Relaxed structures: ScHfAu4

Films of ScHfAu4 with (010) faces were cut to different thicknesses. Each has the bulk's composition, and bare surfaces. Indices refer to the conventional cell of the ordered crystal (C2/m). On the tetragonal axes of the simpler crystal in which Sc and Hf aren't told apart, (010) is of the type {100}. The in-plane lattice was held at the bulk's, and all atoms relaxed.

ScHfAu4 (C2/m), relaxed in r2SCAN:
{"group": "C2/m", "cell": {"a": 9.407, "b": 3.551, "c": 7.103, "beta": 112.23}, "sites": [["Au", "4i", 0.1644, 0.5, 0.3348], ["Au", "4i", 0.1661, 0.5, 0.8303], ["Hf", "2c", 0, 0, 0.5], ["Sc", "2a", 0, 0, 0]]}

ScHfAu4 (C2/m), relaxed in PBEsol:
{"group": "C2/m", "cell": {"a": 9.342, "b": 3.524, "c": 7.04, "beta": 112.18}, "sites": [["Au", "4i", 0.165, 0.5, 0.3345], ["Au", "4i", 0.1663, 0.5, 0.831], ["Hf", "2c", 0, 0, 0.5], ["Sc", "2a", 0, 0, 0]]}

The (010) surface of ScHfAu4 (C2/m), 3.5 Å film, relaxed in r2SCAN:
12
Lattice="9.4012 -0.0031 0 -2.6753 6.5794 0 0 0 14.761" pbc="T T F"
Au 0.677 1.641 6.092
Au 6.049 4.935 6.092
Sc 3.363 3.288 6.646
Au 7.157 0.652 6.718
Au -0.431 5.924 6.718
Hf -1.338 3.29 6.858
Hf 4.701 -0.002 7.903
Au 5.607 2.633 8.043
Au 1.119 3.943 8.043
Sc 0 0 8.115
Au 2.686 1.647 8.669
Au 4.04 4.929 8.669

The (010) surface of ScHfAu4 (C2/m), 3.5 Å film, relaxed in PBEsol:
12
Lattice="9.337 0.0043 0 -2.6519 6.5211 0 0 0 14.761" pbc="T T F"
Au 0.66 1.584 6.156
Au 6.025 4.941 6.156
Sc 3.343 3.263 6.552
Au 7.129 0.65 6.787
Au -0.444 5.876 6.787
Hf -1.326 3.261 6.861
Hf 4.669 0.002 7.9
Au 5.551 2.617 7.974
Au 1.134 3.908 7.974
Sc 0 0 8.209
Au 2.682 1.678 8.605
Au 4.003 4.847 8.605

The (010) surface of ScHfAu4 (C2/m), 5.3 Å film, relaxed in r2SCAN:
18
Lattice="9.4012 -0.0031 0 -2.6753 6.5794 0 0 0 16.522" pbc="T T F"
Au 0.54 2.142 6.513
Sc 3.363 3.288 6.531
Au 6.186 4.434 6.513
Au 7.37 1.1 6.568
Au -0.644 5.476 6.568
Hf 4.701 -0.002 6.859
Sc 0 0 8.261
Au 2.617 1.228 8.261
Au 5.324 2.336 8.261
Hf -1.338 3.29 8.261
Au 1.402 4.24 8.261
Au 4.109 5.348 8.261
Hf 4.701 -0.002 9.663
Au 7.37 1.1 9.954
Au 0.54 2.142 10.009
Sc 3.363 3.288 9.991
Au 6.186 4.434 10.009
Au -0.644 5.476 9.954

The (010) surface of ScHfAu4 (C2/m), 5.3 Å film, relaxed in PBEsol:
18
Lattice="9.337 0.0043 0 -2.6519 6.5211 0 0 0 16.522" pbc="T T F"
Au 0.541 2.121 6.531
Sc 3.343 3.263 6.512
Au 6.144 4.404 6.531
Au 7.318 1.088 6.595
Au -0.633 5.437 6.595
Hf 4.669 0.002 6.848
Sc 0 0 8.261
Au 2.606 1.229 8.261
Au 5.281 2.323 8.261
Hf -1.326 3.261 8.261
Au 1.404 4.202 8.261
Au 4.079 5.296 8.261
Hf 4.669 0.002 9.674
Au 7.318 1.088 9.927
Au -0.633 5.437 9.927
Au 0.541 2.121 9.99
Sc 3.343 3.263 10.009
Au 6.144 4.404 9.99

The (010) surface of ScHfAu4 (C2/m), 7.0 Å film, relaxed in r2SCAN:
24
Lattice="9.4012 -0.0031 0 -2.6753 6.5794 0 0 0 18.2829" pbc="T T F"
Au 7.406 1.073 6.52
Au -0.68 5.503 6.52
Au 0.614 2.134 6.55
Sc 3.363 3.288 6.616
Au 6.112 4.442 6.55
Hf 4.701 -0.002 6.757
Sc 0 0 8.149
Hf -1.338 3.29 8.095
Au 2.707 1.118 8.236
Au 5.372 2.201 8.219
Au 1.354 4.375 8.219
Au 4.019 5.458 8.236
Au 0.656 2.17 10.047
Au 6.07 4.406 10.047
Au 7.392 1.084 10.064
Sc 3.363 3.288 10.134
Au -0.666 5.493 10.064
Hf 4.701 -0.002 10.188
Hf -1.338 3.29 11.526
Sc 0 0 11.667
Au 2.749 1.154 11.733
Au 3.977 5.422 11.733
Au 5.358 2.212 11.763
Au 1.368 4.364 11.763

The (010) surface of ScHfAu4 (C2/m), 7.0 Å film, relaxed in PBEsol:
24
Lattice="9.337 0.0043 0 -2.6519 6.5211 0 0 0 18.2829" pbc="T T F"
Au 7.359 1.072 6.553
Au 0.619 2.117 6.581
Sc 3.343 3.263 6.604
Au 6.066 4.409 6.581
Au -0.674 5.453 6.553
Hf 4.669 0.002 6.741
Hf -1.326 3.261 8.129
Sc 0 0 8.175
Au 2.689 1.111 8.242
Au 5.335 2.188 8.227
Au 1.35 4.337 8.227
Au 3.996 5.414 8.242
Au 0.654 2.151 10.041
Au 6.032 4.374 10.041
Au 7.345 1.079 10.056
Sc 3.343 3.263 10.108
Au -0.659 5.446 10.056
Hf 4.669 0.002 10.154
Hf -1.326 3.261 11.542
Sc 0 0 11.679
Au 2.723 1.146 11.702
Au 5.32 2.195 11.73
Au 1.365 4.33 11.73
Au 3.962 5.379 11.702

The (010) surface of ScHfAu4 (C2/m), 8.8 Å film, relaxed in r2SCAN:
30
Lattice="9.4012 -0.0031 0 -2.6753 6.5794 0 0 0 20.0439" pbc="T T F"
Au 7.418 1.049 6.52
Au -0.692 5.527 6.52
Au 0.615 2.097 6.556
Sc 3.363 3.288 6.554
Au 6.111 4.479 6.556
Hf 4.701 -0.002 6.72
Au 5.363 2.221 8.15
Hf -1.338 3.29 8.111
Au 1.363 4.355 8.15
Sc 0 0 8.226
Au 2.697 1.12 8.245
Au 4.029 5.456 8.245
Hf 4.701 -0.002 10.022
Au 7.37 1.168 10.022
Au 0.615 2.236 10.022
Sc 3.363 3.288 10.022
Au 6.111 4.34 10.022
Au -0.645 5.408 10.022
Sc 0 0 11.818
Au 2.697 1.12 11.798
Au 4.029 5.456 11.798
Au 5.363 2.221 11.894
Hf -1.338 3.29 11.933
Au 1.363 4.355 11.894
Hf 4.701 -0.002 13.324
Au 7.418 1.049 13.524
Au 0.615 2.097 13.488
Sc 3.363 3.288 13.49
Au 6.111 4.479 13.488
Au -0.692 5.527 13.524

The (010) surface of ScHfAu4 (C2/m), 8.8 Å film, relaxed in PBEsol:
30
Lattice="9.337 0.0043 0 -2.6519 6.5211 0 0 0 20.0439" pbc="T T F"
Au 7.37 1.039 6.567
Au 0.621 2.073 6.585
Sc 3.343 3.263 6.554
Au 6.065 4.453 6.585
Au -0.685 5.487 6.567
Hf 4.669 0.002 6.737
Hf -1.326 3.261 8.135
Au 5.324 2.217 8.166
Au 1.361 4.309 8.166
Sc 0 0 8.257
Au 2.677 1.123 8.265
Au 4.008 5.403 8.265
Hf 4.669 0.002 10.022
Au 7.312 1.161 10.022
Au 0.615 2.219 10.022
Sc 3.343 3.263 10.022
Au 6.071 4.306 10.022
Au -0.626 5.365 10.022
Sc 0 0 11.787
Au 2.677 1.123 11.779
Au 4.008 5.403 11.779
Au 5.324 2.217 11.878
Hf -1.326 3.261 11.909
Au 1.361 4.309 11.878
Hf 4.669 0.002 13.307
Au 7.37 1.039 13.477
Au 0.621 2.073 13.458
Sc 3.343 3.263 13.49
Au 6.065 4.453 13.458
Au -0.685 5.487 13.477
